Relaxed structures: Mo3Pt on amorphous HfO2

The learned potential PET-MAD made the oxide and the electrode by melting and quenching. DFT then relaxed the atoms toward forces of 0.1 eV/Å.

A periodic stack of oxide and electrode (Hf42Mo59O84Pt19), relaxed in r2SCAN:
204
Lattice="10.5 0 0 0 10.5 0 0 0 26.2936" pbc="T T T"
Hf 6.026 3.717 0.013
Hf 1.068 0.879 0.25
O 7.715 5.034 0.223
Hf 0.051 7.545 0.344
Hf 7.751 0.898 0.771
O 1.864 9.598 0.902
O 5.846 1.777 0.961
O 9.711 1.12 1.107
O 9.63 3.981 1.366
O 9.622 8.914 1.454
O 1.574 7.169 1.693
O 4.247 9.013 1.743
O 2.072 4.691 1.891
O 7.024 6.989 1.863
O 6.02 4.255 2.023
O 7.127 9.79 2.036
O 9.646 6.479 2.108
O 1.473 1.786 2.154
Hf 7.986 5.019 2.343
O 7.87 2.348 2.379
Hf 10.005 2.509 2.66
Hf 2.403 8.692 2.733
Hf 8.398 8.174 2.807
O 4.218 0.905 2.986
Hf 5.808 2.452 2.953
Hf 0.812 5.642 3.077
Hf 5.494 9.812 3.282
O 9.451 4.318 3.675
Hf 2.527 1.705 3.805
O 1.553 10.24 3.847
O 1.304 3.383 4.088
O 7.986 6.33 4.062
O 6.489 0.943 4.234
O 4.18 3.067 4.198
O 1.554 7.287 4.181
O 3.927 8.799 4.228
O 9.467 1.39 4.28
O 9.347 8.825 4.506
O 6.955 3.672 4.63
O 6.534 8.653 4.67
O 5.028 5.909 4.939
Hf 10.492 10.397 5.145
Hf 8.661 5.104 5.446
O 0.364 5.431 5.39
Hf 7.73 1.891 5.543
Hf 4.712 7.646 5.645
Hf 5.013 4.098 5.699
O 1.454 1.507 5.887
O 9.498 3.22 6.105
Hf 1.117 3.614 6.082
O 8.513 0.056 6.182
Hf 0.996 7.233 6.232
Hf 7.959 8.589 6.251
O 5.792 2.25 6.506
O 3.044 4.265 6.457
O 9.068 6.891 6.477
O 2.961 7.42 6.66
O 0.468 9.131 6.685
O 6.089 8.06 7.12
Pt 7.048 4.236 7.794
Mo 1.159 1.245 8.012
Mo 9.563 2.88 8.171
Mo 3.386 5.269 8.213
Pt 8.129 0.661 8.278
Mo 5.604 1.475 8.285
Mo 8.814 6.061 8.491
Mo 5.679 6.488 8.536
Pt 3.273 10.469 8.694
Pt 0.878 6.289 8.831
Mo 3.064 7.849 8.938
Mo 0.489 9.31 8.904
Mo 5.694 9.427 8.891
Pt 8.452 8.632 9.044
Mo 4.806 3.887 9.647
Mo 2.082 2.683 9.789
Mo 7.436 2.67 10.02
Mo 9.975 4.217 10.182
Mo 9.92 1.264 10.338
Mo 7.117 5.378 10.339
Mo 4.546 1.436 10.559
Mo 7.055 0.123 10.692
Mo 4.502 6.775 10.716
Mo 1.663 0.075 10.837
Mo 9.549 6.818 10.786
Mo 2.231 5.17 10.857
Mo 1.701 7.888 11.101
Pt 6.796 8.021 11.132
Mo 4.271 9.427 11.284
Pt 9.728 9.309 11.453
Mo 0.657 2.821 12.077
Mo 4.225 4.109 12.064
Mo 7.999 2.087 12.354
Mo 8.516 4.619 12.466
Mo 3.046 1.558 12.599
Mo 0.421 5.687 12.891
Pt 6.032 5.996 12.878
Pt 5.602 0.785 13.06
Mo 3.238 6.845 13.143
Mo 8.383 7.249 13.232
Mo 7.867 9.762 13.338
Mo 10.367 0.479 13.437
Pt 2.515 9.526 13.388
Mo 5.357 8.556 13.475
Mo 0.305 8.109 13.713
Mo 2.232 4.193 13.764
Mo 9.783 3.342 14.306
Pt 4.593 2.887 14.44
Pt 7.011 4.155 14.627
Mo 1.75 1.909 14.772
Mo 7.551 1.519 14.856
Mo 4.593 5.537 15.078
Mo 3.941 0.471 15.419
Mo 9.27 5.873 15.421
Mo 6.75 7.308 15.448
Pt 1.837 6.125 15.451
Mo 9.097 9.098 15.548
Mo 3.684 8.376 15.671
Mo 6.348 9.99 15.724
Pt 1.364 9.832 15.822
Pt 9.89 1.216 15.999
Mo 0.492 3.823 16.576
Pt 3.165 3.789 16.61
Pt 5.654 2.167 16.848
Pt 8.235 3.236 16.893
Mo 0.415 7.604 16.935
Mo 6.821 5.465 17.103
Mo 4.039 6.344 17.34
Mo 1.903 1.316 17.568
Mo 8.209 8.107 17.607
Mo 7.841 0.473 17.722
Mo 4.289 0.095 17.833
Pt 5.53 8.37 17.782
Mo 9.391 5.45 18.007
Mo 2.39 8.639 18.059
Mo 10.293 10.181 18.134
Mo 1.526 5.573 18.198
Mo 10.225 2.268 18.44
O 3.218 1.579 19.17
Hf 3.805 3.516 19.16
O 7.491 5.122 19.22
Hf 7.496 3.153 19.783
O 0.125 5.748 19.819
O 7.345 0.95 19.897
O 5.462 2.889 20.047
Hf 0.18 7.785 20.047
O 8.657 8.144 19.975
O 9.48 3.112 20.127
Hf 6.915 6.98 20.093
O 2.196 8.528 20.177
O 10.375 9.958 20.213
Hf 1.946 0.265 20.408
O 5.016 6.497 20.435
O 2.749 4.334 20.667
O 3.974 10.245 20.693
Hf 0.687 3.973 20.769
O 6.306 8.87 20.78
Hf 5.416 1.041 21.086
Hf 4.22 8.178 21.051
Hf 8.3 9.968 21.111
O 1.194 1.998 21.218
O 7.775 6.165 21.756
O 7.369 3.231 21.914
O 0.066 7.64 22.094
O 9.264 0.808 22.397
O 4.37 1.925 22.391
O 1.672 10.222 22.419
O 6.73 0.416 22.501
O 0.8 4.818 22.484
O 2.896 7.053 22.46
Hf 2.763 4.73 22.841
O 4.843 8.525 22.938
O 8.2 8.832 22.862
Hf 6.823 4.894 22.966
O 4.812 5.24 22.963
Hf 0.574 1.455 23.192
Hf 1.596 8.415 23.295
Hf 9.018 7.125 23.538
O 2.368 2.893 23.662
Hf 7.867 1.806 23.752
O 9.672 2.726 23.948
Hf 6.454 9.311 23.927
O 8.553 5.128 24.048
O 6.684 7.012 23.977
O 6.081 3.033 24.248
Hf 4.422 6.886 24.245
Hf 4.14 2.007 24.391
O 4.98 0.168 24.647
O 0.252 7.865 24.593
O 0.519 0.255 24.746
O 2.797 5.602 24.665
O 2.96 8.353 24.888
O 7.638 0.182 25.067
Hf 9.524 4.043 25.613
O 8.641 7.478 25.589
O 5.501 8.403 25.642
O 5.322 5.649 25.716
O 2.977 0.981 25.796
O 7.932 2.612 25.806
O 0.381 5.542 25.933
O 0.883 2.931 25.963
O 4 3.415 25.951
Hf 3.819 9.661 26.124
Hf 6.844 6.898 26.199
Hf 2.173 4.405 26.261

A periodic stack of oxide and electrode (Hf42Mo59O84Pt19), relaxed in r2SCAN:
204
Lattice="10.5 0 0 0 10.5 0 0 0 26.4695" pbc="T T T"
O 6.905 0.839 0.015
Hf 8.323 5.47 0.098
O 9.757 0.227 0.229
O 4.112 3.521 0.24
O 1.402 5.966 0.449
Hf 3.011 1.849 0.458
O 8.326 3.438 0.644
Hf 6.344 2.86 0.678
O 3.969 6.026 0.799
Hf 5.417 10.185 0.843
O 4.247 8.498 0.854
Hf 5.779 6.877 1.122
O 6.979 8.903 1.225
O 1.593 8.559 1.269
O 4.889 1.57 1.504
O 9.621 8.15 1.464
O 9.868 5.238 1.579
Hf 10.214 3.29 1.656
O 2.418 0.446 1.837
O 1.855 3.222 1.898
Hf 0.157 9.972 1.884
O 7.581 6.177 1.952
O 5.654 4.305 2.217
Hf 3.583 4.536 2.285
Hf 0.461 6.716 2.352
O 10.488 1.462 2.6
O 7.051 2.089 2.631
O 4.986 10.043 2.838
O 2.434 6.999 2.925
Hf 7.983 8.104 2.874
Hf 3.173 9.015 2.859
O 5.643 7.448 3.009
O 8.89 10.039 2.957
O 3.702 2.731 3.381
O 9 3.415 3.534
Hf 2.075 1.573 3.627
Hf 7.143 4.384 3.59
Hf 5.314 1.468 3.653
O 1.281 9.824 3.793
Hf 8.624 1.336 3.862
O 9.581 7.231 3.88
O 3.91 5.124 4.113
O 0.969 5.348 4.076
O 3.606 0.656 4.698
O 7.018 6.008 4.703
O 3.618 8.296 4.653
O 7.413 8.613 4.691
O 6.894 0.78 4.816
O 5.935 3.359 4.816
O 0.909 2.339 4.975
Hf 2.597 6.502 4.975
Hf 5.532 7.696 5.138
O 9.334 0.576 5.622
Hf 0.505 4.092 5.662
Hf 8.576 6.845 5.783
Hf 0.458 9.617 5.832
O 9.179 4.908 5.891
O 1.313 7.723 6.036
Hf 4.564 4.214 6.112
O 4.404 6.359 6.154
O 5.371 9.519 6.176
O 2.351 4.779 6.275
Hf 7.407 9.934 6.378
O 9.252 8.679 6.474
O 3.75 2.422 6.745
O 2.033 10.447 6.722
Hf 3.982 0.37 6.775
O 6.933 7.58 6.799
Mo 9.493 1.265 7.755
Pt 6.34 1.795 7.812
Mo 8.621 4.412 7.843
Mo 1.555 7.875 8.133
Pt 5.958 4.397 8.348
Mo 1.99 4.862 8.304
Mo 9.864 8.822 8.494
Mo 1.223 0.371 8.636
Mo 7.479 6.767 8.553
Pt 4.207 6.576 8.718
Mo 3.171 2.57 8.822
Mo 0.125 3.183 8.809
Pt 7.532 10.051 9.121
Mo 0.048 6.241 9.214
Mo 8.05 2.124 9.659
Pt 3.197 9.284 9.713
Mo 5.075 1.279 10.162
Mo 5.634 8.811 10.247
Mo 3.851 4.401 10.324
Mo 8.525 4.823 10.383
Mo 9.887 0.39 10.51
Mo 6.153 6.231 10.537
Mo 2.375 6.601 10.635
Mo 8.477 7.881 10.708
Pt 2.305 1.041 10.988
Pt 6.266 3.485 11.105
Mo 1.279 3.816 11.084
Mo 0.916 8.828 11.147
Mo 7.528 0.408 11.819
Pt 10.405 6.288 11.863
Pt 9.137 2.726 12.099
Mo 4.758 0.081 12.284
Pt 3.645 8.058 12.319
Mo 3.833 2.83 12.491
Mo 6.365 8.169 12.54
Mo 7.642 5.374 12.801
Mo 5.041 5.474 12.754
Mo 2.374 5.127 13.015
Mo 8.881 8.36 13.1
Pt 9.845 0.224 13.328
Mo 1.25 2.171 13.262
Pt 2.299 10.161 13.415
Mo 6.47 2.673 13.501
Mo 1.15 7.793 13.715
Mo 0.094 4.328 13.878
Mo 7.08 0.051 14.252
Pt 9.221 6.385 14.636
Mo 4.741 9.27 14.587
Mo 4.061 1.576 14.674
Pt 3.563 6.847 14.707
Mo 9.276 2.377 14.906
Mo 6.408 6.802 14.868
Mo 4.813 4.316 14.985
Pt 7.494 4.293 15.388
Mo 1.015 0.492 15.536
Mo 9.863 8.842 15.583
Mo 1.822 3.387 15.729
Mo 1.168 6.462 15.903
Mo 6.456 1.952 16.299
Mo 2.305 8.922 16.259
Mo 8.768 0.568 16.63
Pt 9.909 4.58 16.637
Mo 6.925 9.28 16.584
Mo 4.955 7.746 16.792
Pt 4.539 0.044 16.935
Mo 3.977 2.865 16.959
Mo 7.985 6.506 16.997
Pt 3.434 5.487 17.071
Mo 6.084 5.03 17.547
Mo 0.08 2.255 17.613
Mo 2.372 1.152 17.784
Mo 7.938 3.12 17.863
Mo 0.259 7.324 17.897
Pt 0.305 9.911 17.921
Mo 1.492 4.341 18.31
Mo 8.465 8.695 18.403
Mo 6.655 0.546 18.642
O 0.794 6.104 19.337
Mo 8.927 0.77 19.386
O 6.873 4.069 19.374
O 2.518 0.761 19.823
Hf 7.814 5.96 19.879
O 7.634 7.943 20.103
O 5.439 10.283 20.241
Hf 1.08 2.095 20.368
O 1.692 4.012 20.565
O 9.722 1.964 20.998
O 4.287 2.734 20.97
O 6.275 5.8 21.111
Hf 3.942 0.679 21.198
Hf 5.953 3.879 21.234
O 9.258 5.499 21.329
Hf 0.842 5.957 21.333
Hf 6.897 9.29 21.385
O 8.898 10.083 21.563
O 2.827 5.993 21.979
O 7.561 3.249 22.189
O 0.635 7.715 22.236
O 2.973 9.54 22.21
O 2.107 1.897 22.259
Hf 2.892 3.798 22.37
O 6.637 0.57 22.538
Hf 8.49 1.416 22.472
O 5.326 8.216 22.532
O 7.952 8.145 22.848
O 4.814 4.233 22.931
O 0.657 4.686 23.009
Hf 8.908 4.585 23.148
Hf 3.363 7.659 23.064
Hf 9.854 8.943 23.07
O 4.292 1.045 23.28
O 0.484 0.111 23.612
O 9.461 2.71 23.793
O 7.248 5.459 23.848
Hf 2.604 0.168 23.947
Hf 6.534 7.334 24.008
O 8.467 0.394 24.38
Hf 5.96 0.806 24.463
O 2.819 3.937 24.463
O 2.069 6.61 24.559
O 4.665 6.598 24.574
O 2.919 8.873 24.747
Hf 4.837 4.505 24.928
O 6.021 2.771 25.025
O 9.604 5.339 25.002
O 9.622 8.459 24.962
O 6.332 9.32 25.031
Hf 10.263 1.395 25.11
Hf 1.106 4.95 25.095
O 1.762 1.18 25.51
O 4.224 0.555 25.765
O 7.375 7.229 25.953
Hf 8.234 9.37 25.994
O 0.337 3.142 26.171
Hf 2.688 7.448 26.337
O 6.323 4.97 26.38

A periodic stack of oxide and electrode (Hf42Mo59O84Pt19), relaxed in r2SCAN:
204
Lattice="10.5 0 0 0 10.5 0 0 0 25.9144" pbc="T T T"
O 0.461 5.761 0.038
O 2.667 1.519 0.059
O 2.963 4.244 0.071
O 9.443 7.853 0.084
O 4.456 9.451 0.212
O 9.453 0.88 0.295
Hf 4.481 5.519 0.583
Hf 7.807 3.688 0.676
O 3.066 7.078 0.687
O 8.13 5.643 0.799
Hf 0.935 7.463 1.142
Hf 7.58 7.593 1.073
O 5.241 1.596 1.238
O 9.757 3.253 1.446
O 5.619 7.107 1.388
Hf 3.449 2.739 1.56
O 0.834 0.651 2.003
O 1.615 3.392 2.015
Hf 4.154 8.411 2.145
O 2.269 8.966 2.082
Hf 9.441 1.372 2.338
O 4.357 4.54 2.35
O 7.305 2.977 2.49
O 10.371 8.502 2.512
O 7.676 0.346 2.72
O 0.862 6.156 2.719
O 8.042 7.899 2.967
O 5.001 9.999 2.99
Hf 5.937 1.482 3.191
O 3.953 2.309 3.502
Hf 0.791 4.228 3.614
Hf 1.191 9.747 3.575
O 9.444 2.642 4.005
O 9.484 5.184 3.972
Hf 9.863 7.165 3.953
O 9.926 0.141 4.082
O 3.768 7.842 4.05
O 6.344 5.369 4.276
Hf 7.787 9.546 4.401
Hf 7.895 3.96 4.531
Hf 4.51 4.37 4.472
O 2.502 5.082 4.53
O 2.696 0.022 4.602
O 6.045 2.923 4.733
O 6.268 0.414 4.948
O 1.187 2.671 4.899
O 1.034 8.034 4.893
O 6.218 8.351 5.047
Hf 4.552 9.551 5.047
O 8.707 7.904 5.48
Hf 2.685 6.847 5.663
Hf 9.788 1.516 5.789
Hf 2.585 1.7 5.877
O 4.606 5.929 6.045
Hf 6.664 6.6 6.001
O 8.127 5.21 6.149
O 8.563 10.45 6.052
O 8.065 2.638 6.156
O 4.018 3.185 6.263
O 4.332 0.636 6.403
Hf 5.928 1.955 6.621
O 0.961 0.643 6.699
O 3.399 8.648 6.654
Mo 8.459 8.993 7.483
Mo 1.112 8.877 7.633
Mo 8.747 4.16 7.788
Pt 1.582 6.047 7.946
Mo 4.364 9.976 8.123
Mo 2.798 3.539 8.324
Mo 4.571 5.593 8.29
Mo 9.601 6.908 8.419
Mo 0.997 2.019 8.461
Mo 6.253 8.073 8.493
Pt 6.869 0.214 8.685
Pt 6.433 3.273 8.833
Mo 3.368 7.82 8.775
Pt 8.873 1.892 9.204
Mo 9.936 9.834 9.341
Mo 7.421 5.559 9.437
Mo 0.174 4.339 9.451
Pt 4.397 1.662 9.564
Pt 2.17 10.376 9.854
Mo 0.885 7.766 10.089
Mo 2.67 5.482 10.534
Mo 5.228 6.717 10.548
Mo 7.824 8.156 10.452
Mo 5.207 9.774 10.615
Mo 2.342 2.625 10.824
Pt 4.949 4.083 10.945
Mo 6.581 1.722 11.02
Mo 8.391 3.687 11.11
Mo 0.096 1.474 11.219
Pt 9.458 6.179 11.174
Mo 8.306 10.431 11.365
Mo 3.267 8.237 11.483
Pt 0.462 4.127 12.181
Mo 0.919 9.598 12.208
Mo 3.435 0.616 12.268
Mo 7.071 5.607 12.383
Mo 1.297 6.703 12.593
Mo 5.752 8.371 12.615
Pt 4.192 6.098 13.051
Mo 5.981 3.243 13.2
Pt 3.271 3.554 13.203
Pt 8.405 8.157 13.227
Pt 6.634 0.596 13.435
Mo 1.285 1.81 13.41
Mo 8.614 2.752 13.412
Pt 9.504 0.182 13.723
Mo 9.555 5.791 13.833
Mo 2.922 8.413 14.059
Pt 6.411 6.747 14.636
Mo 4.414 1.378 14.701
Mo 0.232 8.104 14.663
Mo 2.021 5.574 14.827
Mo 1.464 10.345 15.041
Pt 0.047 3.723 15.081
Pt 5.375 9.32 15.109
Mo 7.779 4.482 15.175
Mo 4.927 4.258 15.399
Mo 7.946 9.752 15.553
Mo 2.444 2.6 15.768
Mo 6.917 2.034 15.874
Mo 4.068 6.966 15.87
Mo 8.551 7.355 16.047
Mo 9.924 1.41 16.194
Mo 0.15 5.958 16.614
Mo 3.428 10.247 16.602
Mo 1.97 7.967 16.868
Mo 6.403 6.34 17.233
Pt 10.165 9.356 17.158
Pt 8.874 3.595 17.305
Mo 3.337 5.055 17.274
Mo 5.908 0.256 17.379
Mo 4.292 2.31 17.589
Mo 1.459 0.91 17.673
Mo 1.044 3.594 17.663
Mo 6.325 3.89 17.865
Mo 8.166 0.854 18.143
Mo 5.265 8.333 18.139
Mo 7.743 8.739 18.235
O 2.023 7.799 18.897
O 3.445 5.443 19.369
O 4.143 2.619 19.618
Hf 1.506 5.919 19.568
O 1.297 0.524 19.673
Hf 0.681 9.095 19.698
O 1.131 3.705 19.79
O 6.365 3.946 20.004
Hf 5.274 5.909 19.969
O 4.822 8.006 20.138
O 8.263 8.356 20.091
O 7.905 1.34 20.16
Hf 2.339 2.094 20.238
Hf 5.81 1.767 20.385
O 9.356 4.926 20.633
O 0.245 7.248 20.586
O 5.968 10.357 21.117
Hf 8.013 10.08 21.233
O 7.023 6.159 21.284
O 2.189 9.1 21.285
Hf 8.996 6.933 21.46
Hf 4.19 9.419 21.486
O 10.066 9.653 21.491
O 3.686 1.021 21.627
Hf 7.69 4.133 21.65
O 1.818 5.354 21.553
Hf 0.27 4.034 21.984
O 4.515 5.928 21.966
O 1.513 2.366 22.105
O 6.417 2.532 22.194
O 9.174 2.772 22.471
O 7.558 8.324 22.534
O 9.152 5.366 22.891
Hf 0.949 8.969 22.925
Hf 6.064 6.809 23.085
Hf 2.913 5.448 23.191
O 4.786 8.573 23.196
O 7.981 0.23 23.284
O 6.665 4.785 23.358
O 9.895 7.631 23.395
O 3.811 3.51 23.46
O 2.171 7.347 23.483
Hf 2.814 1.665 23.554
O 1.16 4.484 23.832
O 2.497 10.151 23.777
Hf 5.72 3.13 23.991
O 4.828 1.22 24.229
Hf 9.144 1.681 24.201
O 10.253 10.211 24.155
Hf 8.498 8.976 24.286
O 4.46 6.398 24.54
O 0.731 2.022 24.633
O 7.429 7.063 24.687
Hf 9.272 5.976 24.815
Hf 3.386 8.295 24.821
O 9.234 3.84 25.035
O 7.251 2.081 25.168
O 1.467 8.842 25.558
Hf 5.8 0.378 25.715
O 5.847 4.155 25.849
Hf 0.985 0.31 25.896
Hf 0.84 3.785 25.899
O 7.217 9.404 25.869

A periodic stack of oxide and electrode (Hf42Mo59O84Pt19), relaxed in r2SCAN:
204
Lattice="10.5 0 0 0 10.5 0 0 0 26.5269" pbc="T T T"
Hf 8.316 9.552 0.007
Hf 3.246 3.986 0.05
Hf 8.138 4.569 0.129
Hf 3.259 9.184 0.051
Hf 5.509 6.713 0.342
O 9.768 8.138 0.522
O 1.934 0.264 0.679
O 6.75 8.466 0.813
O 7.017 0.648 0.94
O 4.751 2.811 0.878
O 1.651 5.395 0.851
O 4.447 0.178 1.037
O 1.756 7.995 1.179
O 2.094 2.769 1.391
O 6.875 5.609 1.494
O 4.243 7.905 1.502
O 9.513 5.071 1.579
O 10.173 2.282 1.672
O 4.24 5.273 1.675
O 7.485 3.305 2.05
O 9.016 10.034 2.009
Hf 0.574 4.021 2.31
Hf 5.913 9.794 2.293
Hf 8.429 1.468 2.43
Hf 2.77 6.645 2.373
Hf 2.801 0.915 2.458
Hf 5.487 3.811 2.478
Hf 10.425 8.55 2.502
O 1.355 10.012 3.034
Hf 8.177 5.315 3.276
O 6.704 0.841 3.402
O 0.941 6.933 3.397
O 8.84 7.221 3.351
O 4.07 10.064 3.361
O 2.176 4.747 3.51
O 4.229 2.698 3.577
O 9.691 4.045 3.914
O 6.372 8.874 4.026
O 1.792 1.755 4.072
O 6.21 4.829 4.067
O 3.331 7.238 4.236
O 8.941 1.488 4.436
O 9.958 9.233 4.539
Hf 0.972 0.008 4.99
Hf 2.889 3.265 4.998
Hf 4.441 8.852 5.023
Hf 7.385 0.093 5.209
Hf 1.763 6.07 5.176
O 8.057 5.77 5.369
Hf 8.953 7.61 5.397
O 5.394 0.089 5.717
O 1.052 4.054 5.714
Hf 9.883 2.939 5.817
O 2.53 9.598 5.839
O 3.549 5.088 5.95
O 5.563 7.399 5.98
Hf 6.118 5.47 6.07
O 0.202 6.993 6.077
O 0.334 1.361 6.29
O 8.108 9.09 6.44
O 3.332 2.156 6.562
O 7.393 1.377 6.73
O 5.82 3.648 6.916
Hf 5.258 1.646 6.979
Mo 3.225 5.995 7.82
Mo 2.754 8.943 7.766
Mo 4.906 7.772 7.865
Mo 0.916 7.276 7.987
Mo 8.65 8.851 8.46
Mo 2.646 2.031 8.583
Pt 7.371 6.209 8.566
Mo 7.189 1.103 8.832
Pt 10.233 1.849 8.825
Mo 6.18 3.871 8.914
Pt 0.888 4.585 8.901
Pt 4.795 10.362 8.944
Mo 8.727 3.912 9.456
Mo 9.653 6.547 9.772
Mo 6.774 8.584 9.888
Mo 3.342 4.487 10.027
Mo 5.162 6.311 9.98
Mo 2.209 10.451 10.017
Mo 4.451 2.141 10.332
Mo 2.113 6.978 10.335
Pt 0.15 8.946 10.253
Mo 8.776 0.288 10.408
Mo 1.455 2.397 10.825
Mo 4.042 8.705 10.868
Pt 7.075 2.409 11.076
Mo 8.175 5.365 11.529
Mo 1.154 4.816 11.721
Mo 6.01 10.348 11.672
Mo 5.667 4.542 11.771
Pt 9.508 2.893 11.907
Mo 8.38 8.607 11.996
Pt 0.137 0.415 12.327
Pt 3.223 0.782 12.399
Mo 3.41 6.393 12.37
Mo 10.38 7.012 12.398
Mo 6.051 7.355 12.52
Pt 1.775 8.809 12.486
Mo 3.464 3.562 12.618
Mo 7.999 0.819 13.218
Mo 5.594 1.949 13.296
Mo 1.286 2.625 13.44
Pt 4.22 8.897 13.49
Mo 7.551 3.667 13.794
Mo 10.05 4.607 13.92
Mo 8.02 6.569 13.999
Pt 5.121 5.152 14.231
Mo 9.718 9.182 14.281
Pt 2.138 5.34 14.49
Mo 6.814 9.36 14.458
Mo 1.481 0.224 14.84
Mo 9.608 1.941 14.888
Pt 3.456 2.152 14.938
Mo 2.167 8.178 15.099
Mo 0.038 6.924 15.268
Mo 5.474 7.424 15.524
Mo 4.58 10.348 15.559
Mo 6.403 1.927 15.686
Mo 1.126 3.137 16.114
Mo 9.232 4.674 16.215
Mo 8.589 0.149 16.3
Mo 3.908 4.172 16.403
Mo 6.638 4.914 16.408
Mo 8.185 7.715 16.487
Pt 0.192 9.173 16.909
Mo 2.467 0.095 17.125
Mo 1.982 5.938 17.183
Mo 6.206 9.988 17.213
Pt 3.613 8.184 17.426
Mo 0.222 1.51 17.65
Pt 4.333 1.746 17.609
Pt 8.225 2.604 17.554
Mo 6.329 7.477 18.038
Mo 10.149 6.703 18.078
Mo 5.948 3.436 18.43
Mo 2.352 3.639 18.376
Mo 7.934 5.571 18.497
Pt 4.408 5.673 18.458
Mo 10.449 4.145 18.675
Hf 0.419 9.653 19.527
O 0.766 1.26 19.821
O 10.474 7.693 19.859
O 6.215 8.375 19.988
Hf 4.167 8.608 20.07
O 2.324 9.564 20.159
O 4.742 0.087 20.333
Hf 2.938 1.144 20.438
O 2.808 3.193 20.394
O 6.095 3.171 20.49
O 7.754 5.494 20.485
O 9.779 3.587 20.568
O 9.593 10.175 20.944
Hf 3.379 5.047 21.084
O 8.08 1.703 21.23
O 4.477 6.828 21.185
Hf 6.547 6.886 21.295
Hf 6.016 1.344 21.492
Hf 7.869 3.753 21.525
O 1.731 5.953 21.481
Hf 10.193 1.776 21.565
Hf 0.065 6.913 21.683
O 8.432 7.632 21.974
O 1.693 0.815 22.15
O 4.081 1.633 22.193
O 6.665 10.108 22.432
Hf 8.624 9.588 22.588
O 0.393 8.575 22.719
O 1.054 3.211 22.778
O 6.86 5.174 22.819
O 3.667 9.127 22.789
O 3.986 4.282 22.872
O 9.603 5.681 22.946
O 6.509 2.529 23.183
O 9.029 3.222 23.179
O 9.494 0.72 23.344
O 6.264 7.574 23.283
Hf 2.674 2.311 23.524
Hf 1.879 9.665 23.48
Hf 5.325 9.255 23.892
Hf 8.086 6.673 23.989
Hf 5.559 4.223 24.157
Hf 0.124 4.355 24.193
Hf 8.281 1.896 24.547
O 1.619 0.87 24.636
O 1.322 5.898 24.591
O 8.521 8.581 24.566
O 6.851 0.252 24.978
O 4.211 2.723 24.984
O 4.136 0.026 25.075
O 1.818 8.562 25.223
O 1.694 3.3 25.352
O 6.892 5.772 25.419
O 9.404 5.838 25.513
O 4.752 8.105 25.52
O 4.457 5.298 25.637
O 6.892 3.098 25.673
O 9.571 3.217 25.662
O 9.442 0.695 25.972
Hf 5.424 1.314 26.109
Hf 0.734 6.942 26.133
Hf 0.727 1.659 26.372
